Relaxed structures: P212121 ZnO2H2(001) on P42/mnm TiO2(100)

3 cells of ZnO2H2(001) on 5 of TiO2(100), with [100] along [010]; the film is strained by −2.6% and −3.7% in the plane and +4.0% along its normal. The learned potential PET-MAD placed the film on the substrate, for up to three pairs of terminations. DFT then relaxed up to 6 Å on each side of the interface, with the rest of the substrate held and the rest of the film rigid, and the same atoms of each slab alone.

The interface (60 H, 140 O, 40 Ti and 30 Zn atoms), relaxed in r2SCAN+rVV10:
270
Lattice="0 4.5875 0 -14.787 0 0 0 0 53.76" pbc="T T F"
O -11.831 1.715 7.023
O -8.874 1.715 7.023
O -5.917 1.715 7.023
O -2.959 1.715 7.023
O -0.002 1.715 7.023
Ti -13.312 2.211 7.998
Ti -10.354 2.211 7.998
Ti -7.397 2.211 7.998
Ti -4.44 2.211 7.998
Ti -1.482 2.211 7.998
O -14.784 3.413 8.78
O -11.827 3.413 8.78
O -8.87 3.413 8.78
O -5.912 3.413 8.78
O -2.955 3.413 8.78
O -13.307 1.005 9.366
O -10.35 1.005 9.366
O -7.393 1.005 9.366
O -4.435 1.005 9.366
O -1.478 1.005 9.366
Ti -11.839 4.555 10.24
Ti -8.882 4.555 10.24
Ti -5.924 4.555 10.24
Ti -2.967 4.555 10.24
Ti -0.01 4.555 10.24
O -13.309 3.74 11.134
O -10.352 3.74 11.134
O -7.394 3.74 11.134
O -4.437 3.74 11.134
O -1.479 3.74 11.134
O -11.829 1.45 11.648
O -8.872 1.45 11.648
O -5.914 1.45 11.648
O -2.957 1.45 11.648
O 0 1.45 11.648
Ti -13.308 2.294 12.553
Ti -10.351 2.294 12.553
Ti -7.394 2.294 12.553
Ti -4.436 2.294 12.553
Ti -1.479 2.294 12.553
O -11.83 3.192 13.451
O -8.872 3.192 13.451
O -5.915 3.192 13.451
O -2.957 3.192 13.451
O 0 3.192 13.451
O -13.308 0.898 13.949
O -10.351 0.898 13.949
O -7.394 0.898 13.949
O -4.436 0.898 13.949
O -1.479 0.898 13.949
Ti -11.83 0 14.847
Ti -8.872 0 14.847
Ti -5.915 0 14.847
Ti -2.957 0 14.847
Ti 0 0 14.847
O -13.308 3.689 15.745
O -10.351 3.689 15.745
O -7.394 3.689 15.745
O -4.436 3.689 15.745
O -1.479 3.689 15.745
O -11.83 1.396 16.243
O -8.872 1.396 16.243
O -5.915 1.396 16.243
O -2.957 1.396 16.243
O 0 1.396 16.243
Ti -13.308 2.294 17.14
Ti -10.351 2.294 17.14
Ti -7.394 2.294 17.14
Ti -4.436 2.294 17.14
Ti -1.479 2.294 17.14
O -11.83 3.192 18.038
O -8.872 3.192 18.038
O -5.915 3.192 18.038
O -2.957 3.192 18.038
O 0 3.192 18.038
O -13.308 0.898 18.536
O -10.351 0.898 18.536
O -7.394 0.898 18.536
O -4.436 0.898 18.536
O -1.479 0.898 18.536
Ti -11.83 0 19.434
Ti -8.872 0 19.434
Ti -5.915 0 19.434
Ti -2.957 0 19.434
Ti 0 0 19.434
O -13.313 3.689 20.304
O -10.339 3.693 20.317
O -7.393 3.712 20.334
O -4.447 3.696 20.314
O -1.474 3.704 20.31
O -2.958 1.395 20.847
O -11.824 1.377 20.863
O -8.848 1.414 20.886
O -5.944 1.407 20.879
O -0.003 1.4 20.857
Ti -4.481 2.252 21.645
Ti -10.303 2.214 21.7
Ti -13.353 2.305 21.714
Ti -1.449 2.268 21.781
Ti -7.391 2.426 21.878
O -11.84 3.28 22.483
O -2.955 3.279 22.506
O -14.778 3.283 22.598
O -8.875 3.313 22.647
O -5.901 3.3 22.621
O -13.308 1.073 23.206
O -10.365 1.061 23.235
O -4.393 1.056 23.17
O -1.493 1.083 23.239
O -7.422 1.085 23.304
Ti -11.822 4.46 23.814
Ti -2.95 4.43 23.869
Ti -14.696 0.044 24.131
Ti -5.808 0.136 24.083
Ti -8.839 0.014 24.163
O -10.442 3.664 24.786
O -4.376 3.756 24.817
O -13.243 3.822 24.867
O -1.505 3.782 24.87
O -7.36 3.842 25.001
O -5.528 1.255 25.691
O -14.757 1.185 25.816
O -9.361 1.116 25.865
Zn -10.699 2.519 26.312
Zn -1.194 2.587 26.342
Zn -6.29 2.887 26.364
H -9.607 0.4 26.51
H -0.005 0.492 26.523
H -5.353 0.649 26.455
H -13.103 1.812 26.451
H -3.581 1.928 26.454
H -8.252 1.697 26.849
O -12.412 2.033 27.11
O -2.896 2.052 27.132
O -7.626 2.079 27.52
O -0.239 3.721 27.633
O -5.24 3.96 27.619
O -10.061 3.806 27.663
H -10.809 4.12 28.228
H -12.3 0.781 28.265
H -2.561 0.78 28.272
H -0.905 4.068 28.272
H -5.902 4.231 28.31
H -7.367 0.865 28.44
Zn -13.359 3.171 28.448
Zn -3.672 3.259 28.501
Zn -8.533 3.305 28.71
O -12.21 0.084 28.96
O -2.387 0.094 28.957
O -7.25 0.116 29.1
O -13.649 2.379 30.223
O -3.819 2.404 30.253
O -8.791 2.436 30.416
Zn -12.447 0.907 30.722
Zn -2.607 0.924 30.717
Zn -7.555 0.98 30.787
H -13.539 3.088 30.901
H -3.702 3.104 30.941
H -10.13 1.843 31.036
H -5.224 1.808 31.002
H -0.289 1.802 31.006
H -8.652 3.141 31.107
O -10.843 1.484 31.63
O -5.914 1.484 31.63
O -0.985 1.484 31.63
O -13.313 4.381 32.087
O -8.384 4.381 32.087
O -3.455 4.381 32.087
H -11.114 2.741 32.68
H -6.186 2.741 32.68
H -1.256 2.741 32.68
H -12.621 4.08 32.726
H -7.692 4.08 32.726
H -2.763 4.08 32.726
Zn -10.006 0.335 32.981
Zn -5.077 0.335 32.981
Zn -0.148 0.335 32.981
O -11.217 3.439 33.381
O -6.288 3.439 33.381
O -1.359 3.439 33.381
O -14.747 1.15 34.743
O -9.818 1.15 34.743
O -4.889 1.15 34.743
Zn -11.056 2.623 35.13
Zn -6.127 2.623 35.13
Zn -1.198 2.623 35.13
H -9.982 0.452 35.434
H -5.053 0.452 35.434
H -0.124 0.452 35.434
H -13.385 1.731 35.415
H -8.456 1.731 35.415
H -3.527 1.731 35.415
O -12.684 2.089 36.021
O -7.755 2.089 36.021
O -2.826 2.089 36.021
O -10.217 3.785 36.476
O -5.288 3.785 36.476
O -0.359 3.785 36.476
H -12.415 0.837 37.067
H -7.486 0.837 37.067
H -2.557 0.837 37.067
H -10.91 4.087 37.114
H -5.981 4.087 37.114
H -1.052 4.087 37.114
Zn -13.521 3.245 37.367
Zn -8.592 3.245 37.367
Zn -3.663 3.245 37.367
O -12.31 0.139 37.767
O -7.381 0.139 37.767
O -2.452 0.139 37.767
O -13.7 2.428 39.127
O -8.771 2.428 39.127
O -3.842 2.428 39.127
Zn -12.469 0.949 39.522
Zn -7.54 0.949 39.522
Zn -2.611 0.949 39.522
H -10.143 1.84 39.8
H -5.214 1.84 39.8
H -0.285 1.84 39.8
H -13.535 3.125 39.82
H -8.606 3.125 39.82
H -3.676 3.125 39.82
O -10.843 1.484 40.41
O -5.914 1.484 40.41
O -0.985 1.484 40.41
O -13.313 4.381 40.867
O -8.384 4.381 40.867
O -3.455 4.381 40.867
H -11.114 2.741 41.459
H -6.186 2.741 41.459
H -1.256 2.741 41.459
H -12.613 4.046 41.484
H -7.684 4.046 41.484
H -2.755 4.046 41.484
Zn -10.008 0.327 41.751
Zn -5.079 0.327 41.751
Zn -0.15 0.327 41.751
O -11.236 3.439 42.158
O -6.307 3.439 42.158
O -1.378 3.439 42.158
O -14.751 1.153 43.498
O -9.822 1.153 43.498
O -4.893 1.153 43.498
Zn -11.06 2.599 43.909
Zn -6.131 2.599 43.909
Zn -1.202 2.599 43.909
H -10.012 0.446 44.17
H -5.083 0.446 44.17
H -0.154 0.446 44.17
H -13.362 1.741 44.273
H -8.433 1.741 44.273
H -3.504 1.741 44.273
O -12.667 2.119 44.864
O -7.738 2.119 44.864
O -2.809 2.119 44.864
O -10.232 3.804 45.227
O -5.303 3.804 45.227
O -0.374 3.804 45.227
Zn -13.407 3.622 45.828
Zn -8.478 3.622 45.828
Zn -3.549 3.622 45.828
H -10.934 4.125 45.917
H -6.005 4.125 45.917
H -1.076 4.125 45.917
H -12.201 0.866 46.476
H -7.272 0.866 46.476
H -2.343 0.866 46.476
O -12.102 4.53 46.747
O -7.173 4.53 46.747
O -2.244 4.53 46.747

The strained slab of P212121 ZnO2H2(001) alone (60 H, 60 O and 30 Zn atoms), relaxed in r2SCAN+rVV10:
150
Lattice="0 4.5875 0 -14.787 0 0 0 0 34.56" pbc="T T F"
O -14.528 1.375 6.752
O -9.601 1.375 6.751
O -4.671 1.365 6.76
H -14.625 0.436 6.954
H -9.698 0.436 6.954
H -4.768 0.428 6.976
H -13.358 1.748 7.61
H -8.431 1.747 7.609
H -3.501 1.744 7.611
Zn -10.908 2.239 7.708
Zn -5.979 2.236 7.709
Zn -1.049 2.237 7.708
O -12.662 2.053 8.307
O -7.734 2.053 8.306
O -2.803 2.052 8.307
O -10.176 3.744 8.672
O -5.246 3.741 8.672
O -0.317 3.743 8.671
H -10.867 4.116 9.269
H -5.938 4.114 9.268
H -1.009 4.115 9.267
H -12.447 0.823 9.376
H -7.519 0.823 9.377
H -2.588 0.822 9.376
Zn -13.495 3.259 9.621
Zn -8.567 3.259 9.621
Zn -3.636 3.258 9.621
O -12.264 0.121 10.053
O -7.335 0.119 10.053
O -2.405 0.119 10.053
O -13.685 2.422 11.373
O -8.756 2.42 11.373
O -3.827 2.42 11.372
Zn -12.465 0.943 11.801
Zn -7.536 0.943 11.801
Zn -2.607 0.942 11.8
H -10.143 1.829 12.077
H -5.214 1.829 12.077
H -0.286 1.828 12.077
H -13.554 3.124 12.06
H -8.625 3.122 12.06
H -3.696 3.122 12.059
O -10.843 1.49 12.692
O -5.914 1.49 12.692
O -0.985 1.49 12.692
O -13.313 4.387 13.149
O -8.384 4.387 13.149
O -3.455 4.387 13.149
H -11.114 2.747 13.741
H -6.186 2.747 13.741
H -1.256 2.747 13.741
H -12.621 4.086 13.787
H -7.692 4.086 13.787
H -2.763 4.086 13.787
Zn -10.006 0.341 14.043
Zn -5.077 0.341 14.043
Zn -0.148 0.341 14.043
O -11.217 3.445 14.442
O -6.288 3.445 14.442
O -1.359 3.445 14.442
O -14.747 1.157 15.804
O -9.818 1.157 15.804
O -4.889 1.157 15.804
Zn -11.056 2.629 16.192
Zn -6.127 2.629 16.192
Zn -1.198 2.629 16.192
H -9.982 0.459 16.496
H -5.053 0.459 16.496
H -0.124 0.459 16.496
H -13.385 1.737 16.476
H -8.456 1.737 16.476
H -3.527 1.737 16.476
O -12.684 2.095 17.082
O -7.755 2.095 17.082
O -2.826 2.095 17.082
O -10.217 3.792 17.538
O -5.288 3.792 17.538
O -0.359 3.792 17.538
H -12.415 0.843 18.128
H -7.486 0.843 18.128
H -2.557 0.843 18.128
H -10.91 4.094 18.175
H -5.981 4.094 18.175
H -1.052 4.094 18.175
Zn -13.521 3.252 18.428
Zn -8.592 3.252 18.428
Zn -3.663 3.252 18.428
O -12.31 0.145 18.829
O -7.381 0.145 18.829
O -2.452 0.145 18.829
O -13.7 2.434 20.188
O -8.771 2.434 20.188
O -3.842 2.434 20.188
Zn -12.469 0.956 20.583
Zn -7.54 0.956 20.583
Zn -2.611 0.956 20.583
H -10.143 1.847 20.862
H -5.214 1.847 20.862
H -0.285 1.847 20.862
H -13.535 3.132 20.881
H -8.606 3.132 20.881
H -3.676 3.132 20.881
O -10.843 1.49 21.471
O -5.914 1.49 21.471
O -0.985 1.49 21.471
O -13.313 4.387 21.928
O -8.384 4.387 21.928
O -3.455 4.387 21.928
H -11.114 2.747 22.521
H -6.186 2.747 22.521
H -1.256 2.747 22.521
H -12.613 4.052 22.546
H -7.684 4.052 22.546
H -2.755 4.052 22.546
Zn -10.008 0.334 22.812
Zn -5.079 0.334 22.812
Zn -0.15 0.334 22.812
O -11.236 3.446 23.22
O -6.307 3.446 23.22
O -1.378 3.446 23.22
O -14.751 1.159 24.56
O -9.822 1.159 24.56
O -4.893 1.159 24.56
Zn -11.06 2.606 24.971
Zn -6.131 2.606 24.971
Zn -1.202 2.606 24.971
H -10.012 0.453 25.232
H -5.083 0.453 25.232
H -0.154 0.453 25.232
H -13.362 1.747 25.335
H -8.433 1.747 25.335
H -3.504 1.747 25.335
O -12.667 2.126 25.926
O -7.738 2.126 25.926
O -2.809 2.126 25.926
O -10.232 3.811 26.289
O -5.303 3.811 26.289
O -0.374 3.811 26.289
Zn -13.407 3.628 26.889
Zn -8.478 3.628 26.889
Zn -3.549 3.628 26.889
H -10.934 4.132 26.978
H -6.005 4.132 26.978
H -1.076 4.132 26.978
H -12.201 0.872 27.537
H -7.272 0.872 27.537
H -2.343 0.872 27.537
O -12.102 4.536 27.809
O -7.173 4.536 27.809
O -2.244 4.536 27.809
